Relaxed structures from a DFT study of Al(CH3CH(CH3)O)(C2H5) adsorbed on Al-terminated γ-TiAl(110)

They can include metastable forms and reference structures, such as a clean host or a free molecule. Learned potentials proposed many of the starting structures, and made any amorphous part.

A slab (Al49C5H12OTi36), relaxed in rev-vdW-DF2 with the first 48 atoms held:
103
Lattice="12.1905 0 0 -4.0635 11.2331 0 0 0 25" pbc="T T F"
Al 0 1.404 6
Al 4.064 1.404 6
Al 8.127 1.404 6
Al 0 4.212 6
Al 4.064 4.212 6
Al 8.127 4.212 6
Al 0 7.021 6
Al 4.064 7.021 6
Al 8.127 7.021 6
Al 0 9.829 6
Al 4.064 9.829 6
Al 8.127 9.829 6
Ti 2.032 0 7.404
Ti 6.095 0 7.404
Ti 10.159 0 7.404
Ti 2.032 2.808 7.404
Ti 6.095 2.808 7.404
Ti 10.159 2.808 7.404
Ti -2.032 5.617 7.404
Ti 2.032 5.617 7.404
Ti 6.095 5.617 7.404
Ti -2.032 8.425 7.404
Ti 2.032 8.425 7.404
Ti 6.095 8.425 7.404
Al 0 1.404 8.808
Al 4.064 1.404 8.808
Al 8.127 1.404 8.808
Al 0 4.212 8.808
Al 4.064 4.212 8.808
Al 8.127 4.212 8.808
Al 0 7.021 8.808
Al 4.064 7.021 8.808
Al 8.127 7.021 8.808
Al 0 9.829 8.808
Al 4.064 9.829 8.808
Al 8.127 9.829 8.808
Ti 2.032 0 10.212
Ti 6.095 0 10.212
Ti 10.159 0 10.212
Ti 2.032 2.808 10.212
Ti 6.095 2.808 10.212
Ti 10.159 2.808 10.212
Ti -2.032 5.617 10.212
Ti 2.032 5.617 10.212
Ti 6.095 5.617 10.212
Ti -2.032 8.425 10.212
Ti 2.032 8.425 10.212
Ti 6.095 8.425 10.212
Al -0.002 1.391 11.629
Al 4.063 1.41 11.637
Al 8.132 1.412 11.633
Al 0.003 4.207 11.62
Al 4.066 4.21 11.633
Al 8.129 4.224 11.633
Al 0.007 7.035 11.625
Al 4.061 7.016 11.645
Al 0.002 9.837 11.634
Al 4.065 9.832 11.626
Al 8.122 9.813 11.641
Al 8.117 7.013 11.655
Ti 6.097 0.029 13.038
Ti 2.002 2.799 13.043
Ti 10.182 2.809 13.031
Ti -1.964 5.625 13.035
Ti 2.001 5.619 13.02
Ti 2.045 8.441 13.047
Ti -2.039 11.228 13.047
Ti 6.099 11.213 13.041
Ti 6.117 2.827 13.061
Ti 6.051 5.612 13.108
Ti -2.016 8.421 13.061
Ti 6.064 8.397 13.079
Al 4.001 4.187 14.331
Al 8.201 4.218 14.325
Al 4.045 9.863 14.333
Al -0.008 1.389 14.363
Al 4.05 1.413 14.36
Al 8.153 1.417 14.354
Al 0.005 4.209 14.367
Al 0.03 7.036 14.371
Al 8.182 7.006 14.371
Al 0.012 9.846 14.361
Al 8.128 9.81 14.373
Al 3.905 7.06 14.522
Al 5.978 5.751 15.803
O 4.514 6.832 16.289
H 2.523 8.597 16.948
H 2.02 6.05 17.033
H 8.734 4.542 17.093
H 7.56 3.212 17.167
H 4.114 9.18 17.52
C 7.84 4.173 17.628
C 6.687 5.178 17.577
C 3.876 7.022 17.589
H 3.238 4.946 17.724
C 3.322 8.434 17.689
C 2.809 5.957 17.796
H 5.825 4.779 18.145
H 6.979 6.107 18.105
H 4.678 6.894 18.335
H 8.162 3.953 18.66
H 2.9 8.601 18.691
H 2.348 6.067 18.789

A slab (Al49C5H12OTi36), relaxed in rev-vdW-DF2 with the first 48 atoms held:
103
Lattice="12.1905 0 0 -4.0635 11.2331 0 0 0 25" pbc="T T F"
Al 0 1.404 6
Al 4.064 1.404 6
Al 8.127 1.404 6
Al 0 4.212 6
Al 4.064 4.212 6
Al 8.127 4.212 6
Al 0 7.021 6
Al 4.064 7.021 6
Al 8.127 7.021 6
Al 0 9.829 6
Al 4.064 9.829 6
Al 8.127 9.829 6
Ti 2.032 0 7.404
Ti 6.095 0 7.404
Ti 10.159 0 7.404
Ti 2.032 2.808 7.404
Ti 6.095 2.808 7.404
Ti 10.159 2.808 7.404
Ti -2.032 5.617 7.404
Ti 2.032 5.617 7.404
Ti 6.095 5.617 7.404
Ti -2.032 8.425 7.404
Ti 2.032 8.425 7.404
Ti 6.095 8.425 7.404
Al 0 1.404 8.808
Al 4.064 1.404 8.808
Al 8.127 1.404 8.808
Al 0 4.212 8.808
Al 4.064 4.212 8.808
Al 8.127 4.212 8.808
Al 0 7.021 8.808
Al 4.064 7.021 8.808
Al 8.127 7.021 8.808
Al 0 9.829 8.808
Al 4.064 9.829 8.808
Al 8.127 9.829 8.808
Ti 2.032 0 10.212
Ti 6.095 0 10.212
Ti 10.159 0 10.212
Ti 2.032 2.808 10.212
Ti 6.095 2.808 10.212
Ti 10.159 2.808 10.212
Ti -2.032 5.617 10.212
Ti 2.032 5.617 10.212
Ti 6.095 5.617 10.212
Ti -2.032 8.425 10.212
Ti 2.032 8.425 10.212
Ti 6.095 8.425 10.212
Al -0.005 1.389 11.639
Al 4.066 1.409 11.637
Al 8.127 1.409 11.628
Al -0.002 4.2 11.629
Al 4.062 4.215 11.636
Al 8.131 4.222 11.638
Al 0.004 7.017 11.62
Al 4.063 7.017 11.628
Al 8.131 7.029 11.636
Al 0.008 9.844 11.628
Al 4.06 9.827 11.644
Al 8.117 9.819 11.653
Ti 2.023 2.798 13.046
Ti 6.096 2.835 13.042
Ti 10.164 2.793 13.041
Ti -2.001 5.618 13.038
Ti 2.003 5.604 13.039
Ti -1.962 8.432 13.04
Ti 2.005 8.431 13.02
Ti 6.118 0.013 13.056
Ti 6.108 5.634 13.059
Ti 6.044 8.415 13.085
Ti -2.025 11.224 13.063
Ti 6.07 11.21 13.066
Al 8.113 1.437 14.338
Al 3.992 6.994 14.325
Al 8.2 7.022 14.328
Al -0.003 1.383 14.373
Al 4.073 1.415 14.36
Al -0.003 4.196 14.364
Al 4.046 4.217 14.358
Al 8.149 4.229 14.364
Al 0.014 7.019 14.367
Al 0.032 9.844 14.371
Al 8.169 9.806 14.37
Al 3.921 9.863 14.539
Al 6.002 8.468 15.77
O 4.554 9.55 16.29
H 2.38 11.058 16.985
H 8.794 0.906 17.185
H 5.74 5.705 17.248
H 7.707 7.293 17.326
C 6.68 7.674 17.465
H 2.169 9.354 17.472
C 4.212 10.073 17.609
C 2.71 10.285 17.698
H 6.092 11.152 17.773
C 9.077 0.103 17.884
C 5.776 6.536 17.972
H 4.734 6.868 18.125
H 6.767 8.466 18.233
H 4.511 9.289 18.326
H 2.436 10.612 18.711
H 8.889 0.456 18.909
H 6.126 6.119 18.931

A slab (Al49C5H12OTi36), relaxed in rev-vdW-DF2 with the first 48 atoms held:
103
Lattice="12.1905 0 0 -4.0635 11.2331 0 0 0 25" pbc="T T F"
Al 0 1.404 6
Al 4.064 1.404 6
Al 8.127 1.404 6
Al 0 4.212 6
Al 4.064 4.212 6
Al 8.127 4.212 6
Al 0 7.021 6
Al 4.064 7.021 6
Al 8.127 7.021 6
Al 0 9.829 6
Al 4.064 9.829 6
Al 8.127 9.829 6
Ti 2.032 0 7.404
Ti 6.095 0 7.404
Ti 10.159 0 7.404
Ti 2.032 2.808 7.404
Ti 6.095 2.808 7.404
Ti 10.159 2.808 7.404
Ti -2.032 5.617 7.404
Ti 2.032 5.617 7.404
Ti 6.095 5.617 7.404
Ti -2.032 8.425 7.404
Ti 2.032 8.425 7.404
Ti 6.095 8.425 7.404
Al 0 1.404 8.808
Al 4.064 1.404 8.808
Al 8.127 1.404 8.808
Al 0 4.212 8.808
Al 4.064 4.212 8.808
Al 8.127 4.212 8.808
Al 0 7.021 8.808
Al 4.064 7.021 8.808
Al 8.127 7.021 8.808
Al 0 9.829 8.808
Al 4.064 9.829 8.808
Al 8.127 9.829 8.808
Ti 2.032 0 10.212
Ti 6.095 0 10.212
Ti 10.159 0 10.212
Ti 2.032 2.808 10.212
Ti 6.095 2.808 10.212
Ti 10.159 2.808 10.212
Ti -2.032 5.617 10.212
Ti 2.032 5.617 10.212
Ti 6.095 5.617 10.212
Ti -2.032 8.425 10.212
Ti 2.032 8.425 10.212
Ti 6.095 8.425 10.212
Al 4.065 1.402 11.644
Al 8.123 1.417 11.626
Al 0.002 4.202 11.642
Al 4.061 4.213 11.629
Al 8.131 4.218 11.634
Al -0.002 7.018 11.637
Al 4.061 7.013 11.63
Al 8.131 7.03 11.636
Al -0.001 9.825 11.629
Al 4.058 9.824 11.62
Al 8.127 9.839 11.637
Al 0.008 1.397 11.651
Ti 6.123 0.004 13.019
Ti 10.091 0.006 13.038
Ti 2.022 5.599 13.047
Ti 6.11 5.625 13.034
Ti 2.052 8.411 13.04
Ti 6.072 8.429 13.038
Ti 2.049 2.784 13.079
Ti 6.086 2.819 13.052
Ti 10.152 2.804 13.058
Ti -2.034 5.626 13.051
Ti -2.04 8.441 13.058
Ti -1.984 11.229 13.088
Al 4.082 4.24 14.333
Al 0.064 9.801 14.326
Al 8.061 9.836 14.328
Al -0.053 1.387 14.363
Al 8.102 1.417 14.372
Al -0.008 4.201 14.379
Al 8.123 4.222 14.364
Al 0.01 7.022 14.365
Al 4.064 7.011 14.357
Al 8.116 7.037 14.365
Al 4.05 9.823 14.365
Al 4.213 1.442 14.526
Al 2.144 0.092 15.773
O 3.583 1.189 16.287
H 6.063 0.368 17.036
H 5.577 2.922 17.002
H -3.347 9.817 17.3
H 11.771 0.84 17.493
C -2.748 10.728 17.482
C 4.209 1.344 17.597
H 3.983 3.502 17.567
C 4.769 2.75 17.731
H 0.767 10.494 17.696
C 5.267 0.267 17.791
C 0.433 0.572 18.139
H -1.948 10.414 18.178
H 3.398 1.201 18.331
H 0.99 1.505 18.329
H 5.182 2.895 18.741
H 5.72 0.353 18.79
H 0.015 0.24 19.103

A slab (Al49C5H12OTi36), relaxed in rev-vdW-DF2 with the first 48 atoms held:
103
Lattice="12.1905 0 0 -4.0635 11.2331 0 0 0 25" pbc="T T F"
Al 0 1.404 6
Al 4.064 1.404 6
Al 8.127 1.404 6
Al 0 4.212 6
Al 4.064 4.212 6
Al 8.127 4.212 6
Al 0 7.021 6
Al 4.064 7.021 6
Al 8.127 7.021 6
Al 0 9.829 6
Al 4.064 9.829 6
Al 8.127 9.829 6
Ti 2.032 0 7.404
Ti 6.095 0 7.404
Ti 10.159 0 7.404
Ti 2.032 2.808 7.404
Ti 6.095 2.808 7.404
Ti 10.159 2.808 7.404
Ti -2.032 5.617 7.404
Ti 2.032 5.617 7.404
Ti 6.095 5.617 7.404
Ti -2.032 8.425 7.404
Ti 2.032 8.425 7.404
Ti 6.095 8.425 7.404
Al 0 1.404 8.808
Al 4.064 1.404 8.808
Al 8.127 1.404 8.808
Al 0 4.212 8.808
Al 4.064 4.212 8.808
Al 8.127 4.212 8.808
Al 0 7.021 8.808
Al 4.064 7.021 8.808
Al 8.127 7.021 8.808
Al 0 9.829 8.808
Al 4.064 9.829 8.808
Al 8.127 9.829 8.808
Ti 2.032 0 10.212
Ti 6.095 0 10.212
Ti 10.159 0 10.212
Ti 2.032 2.808 10.212
Ti 6.095 2.808 10.212
Ti 10.159 2.808 10.212
Ti -2.032 5.617 10.212
Ti 2.032 5.617 10.212
Ti 6.095 5.617 10.212
Ti -2.032 8.425 10.212
Ti 2.032 8.425 10.212
Ti 6.095 8.425 10.212
Al 0.004 1.412 11.636
Al 4.068 1.4 11.62
Al 8.126 1.4 11.627
Al 4.071 4.227 11.627
Al 8.124 4.211 11.644
Al -0.005 7.005 11.639
Al 4.066 7.026 11.637
Al 8.127 7.026 11.629
Al -0.002 9.816 11.629
Al 4.062 9.831 11.636
Al 8.131 9.838 11.638
Al -0.009 4.203 11.653
Ti 2.062 0.001 13.038
Ti 2.101 2.815 13.04
Ti 6.069 2.814 13.02
Ti -2.027 8.408 13.042
Ti 2.024 8.415 13.046
Ti 6.096 8.451 13.042
Ti 2.003 11.221 13.039
Ti 10.172 0.018 13.06
Ti 10.108 2.798 13.084
Ti 2.04 5.607 13.063
Ti 6.117 5.629 13.056
Ti 10.133 5.593 13.067
Al 0.073 1.406 14.328
Al 8.055 1.377 14.324
Al 8.112 7.052 14.339
Al 4.077 1.402 14.367
Al 0.043 4.189 14.37
Al 4.095 4.227 14.371
Al -0.002 7 14.374
Al 4.073 7.032 14.361
Al -0.003 9.812 14.364
Al 4.045 9.834 14.358
Al 8.149 9.845 14.364
Al 7.984 4.245 14.539
Al 10.065 2.849 15.768
O 8.614 3.927 16.289
H 6.442 5.434 16.984
H 9.829 0.078 17.239
H 8.797 6.506 17.204
H -0.41 1.689 17.324
C 10.748 2.056 17.464
H 6.222 3.728 17.461
C 8.267 4.439 17.611
C 6.766 4.656 17.694
H 10.15 5.51 17.794
C 9.071 5.697 17.9
C 9.856 0.906 17.966
H 8.812 1.228 18.12
H 10.825 2.847 18.233
H 8.56 3.648 18.322
H 6.489 4.978 18.708
H 10.21 0.489 18.924
H 8.878 6.045 18.926
